Relaxed surfaces of MgAl2Ge2 (P-3m1)

Miller indices refer to the conventional cell with roughly a = 4.1 Å, c = 6.8 Å. A slab's termination, or an adsorbate's site, needn't be the most stable one. Unless it was free, the lattice is the bulk crystal's, which may come from another functional.

A (01-11) slab (6 Al, 6 Ge and 3 Mg atoms), relaxed in r2SCAN:
15
Lattice="4.0941 0 0 -2.047 7.6405 0 0 0 22.4773" pbc="T T F"
Al 2.047 4.34 7.442
Ge 0 5.686 7.702
Ge 2.047 2.004 8.18
Mg 0 0.076 8.274
Al 0 3.236 9.061
Al 0 5.933 10.254
Ge 2.047 7.255 10.943
Mg 2.047 1.645 11.239
Ge 0 3.676 11.535
Al 2.047 4.998 12.224
Al 0 0.055 13.416
Mg 0 3.215 14.203
Ge 2.047 1.286 14.297
Ge 2.047 5.245 14.775
Al 0 6.591 15.036

A (01-11) slab with N added as an adsorbate (12 Al, 12 Ge, 6 Mg and 1 N atoms), relaxed in r2SCAN with the first 16 atoms held:
31
Lattice="2.047 7.6405 0 -8.1882 0 0 0 0 22.4773" pbc="T T F"
Al -6.141 4.34 6.192
Al -2.047 4.34 6.192
Ge -4.094 5.686 6.452
Ge 0 5.686 6.452
Ge -6.141 2.004 6.93
Ge -2.047 2.004 6.93
Mg -4.094 0.076 7.024
Mg 0 0.076 7.024
Al -4.094 3.236 7.811
Al 0 3.236 7.811
Al -4.094 5.933 9.004
Al 0 5.933 9.004
Ge -6.141 7.255 9.693
Ge -2.047 7.255 9.693
Mg -6.141 1.645 9.989
Mg -2.047 1.645 9.989
Ge 0.008 3.717 10.211
Ge -4.076 3.656 10.311
Al -6.1 5.003 10.957
Al -2.01 4.957 10.953
Al -7.958 0.113 12.117
N -6.753 1.5 12.141
Al -1.69 7.448 12.17
Mg 0.228 3.049 12.743
Ge -1.883 1.214 13.071
Mg -3.734 3.334 13.09
Ge -5.751 5.386 13.444
Ge -5.405 1.281 13.46
Ge -1.607 5.048 13.545
Al 0.336 6.552 13.838
Al -3.585 6.494 13.93

A (01-11) slab with N added as an adsorbate (12 Al, 12 Ge, 6 Mg and 1 N atoms), relaxed in r2SCAN with the first 16 atoms held:
31
Lattice="2.047 7.6405 0 -8.1882 0 0 0 0 22.4773" pbc="T T F"
Al -6.141 4.34 6.192
Al -2.047 4.34 6.192
Ge -4.094 5.686 6.452
Ge 0 5.686 6.452
Ge -6.141 2.004 6.93
Ge -2.047 2.004 6.93
Mg -4.094 0.076 7.024
Mg 0 0.076 7.024
Al -4.094 3.236 7.811
Al 0 3.236 7.811
Al -4.094 5.933 9.004
Al 0 5.933 9.004
Ge -6.141 7.255 9.693
Ge -2.047 7.255 9.693
Mg -6.141 1.645 9.989
Mg -2.047 1.645 9.989
Ge -4.061 3.648 10.247
Ge 0.006 3.692 10.367
Al -6.076 4.96 10.991
Al -2.065 5.019 10.979
Al -4.237 0.035 12.186
Al -0.033 0.043 12.159
Ge -6.236 1.487 12.92
Mg -4 3.103 12.929
Ge -2.088 1.048 13.177
Mg -0.253 3.26 13.32
Ge -2.483 5.327 13.463
Ge -5.889 5.132 13.563
Al -0.326 6.348 13.997
Al -4.266 6.935 13.984
N 0.617 4.852 14.218

A (01-11) slab (12 Al, 12 Ge and 6 Mg atoms), relaxed in r2SCAN with the first 16 atoms held:
30
Lattice="2.047 7.6405 0 -8.1882 0 0 0 0 22.4773" pbc="T T F"
Al -6.141 4.34 6.192
Al -2.047 4.34 6.192
Ge -4.094 5.686 6.452
Ge 0 5.686 6.452
Ge -6.141 2.004 6.93
Ge -2.047 2.004 6.93
Mg -4.094 0.076 7.024
Mg 0 0.076 7.024
Al -4.094 3.236 7.811
Al 0 3.236 7.811
Al -4.094 5.933 9.004
Al 0 5.933 9.004
Ge -6.141 7.255 9.693
Ge -2.047 7.255 9.693
Mg -6.141 1.645 9.989
Mg -2.047 1.645 9.989
Ge -4.099 3.674 10.287
Ge -0.003 3.674 10.286
Al -6.146 4.995 10.973
Al -2.049 4.994 10.974
Al -4.096 0.05 12.168
Al -0.003 0.047 12.168
Ge -6.144 1.279 13.048
Ge -2.048 1.279 13.043
Mg -4.093 3.206 12.956
Mg 0 3.207 12.956
Ge -6.146 5.243 13.525
Ge -2.051 5.241 13.527
Al -4.096 6.586 13.789
Al -0.004 6.586 13.79
